Relaxed structures: Fm-3m LaSe(100) on F-43m InP(110)

4 cells of LaSe(100) on 3 of InP(110), with [001] along [001]; the film is strained by +2.6% and −3.2% in the plane and +0.4% along its normal. The learned potential PET-MAD placed the film on the substrate, for up to three pairs of terminations. DFT then relaxed up to 6 Å on each side of the interface, with the rest of the substrate held and the rest of the film rigid, and the same atoms of each slab alone.

The strained slab of Fm-3m LaSe(100) alone (16 La and 16 Se atoms), relaxed in r2SCAN+rVV10:
32
Lattice="0 5.886 0 -12.4861 0 0 0 0 23.04" pbc="T T F"
Se -9.376 2.634 6.786
Se -3.133 2.634 6.786
Se -6.253 5.576 6.787
Se -0.01 5.576 6.786
La -6.254 2.633 7.119
La -0.01 2.633 7.119
La -9.375 5.577 7.119
La -3.132 5.577 7.119
La -9.371 2.632 9.93
La -3.128 2.632 9.93
La -6.25 5.575 9.93
La -0.008 5.575 9.93
Se -6.249 2.632 10.051
Se -0.006 2.632 10.051
Se -9.372 5.575 10.052
Se -3.129 5.575 10.052
Se -9.368 2.631 13.007
Se -3.125 2.631 13.007
Se -6.247 5.574 13.007
Se -0.004 5.574 13.007
La -6.245 2.631 13.061
La -0.001 2.631 13.061
La -9.366 5.574 13.061
La -3.123 5.574 13.061
La -9.373 2.636 15.911
La -3.13 2.636 15.911
La -6.252 5.579 15.911
La -0.009 5.579 15.911
Se -6.25 2.636 16.223
Se -0.007 2.636 16.223
Se -9.372 5.579 16.223
Se -3.129 5.579 16.223
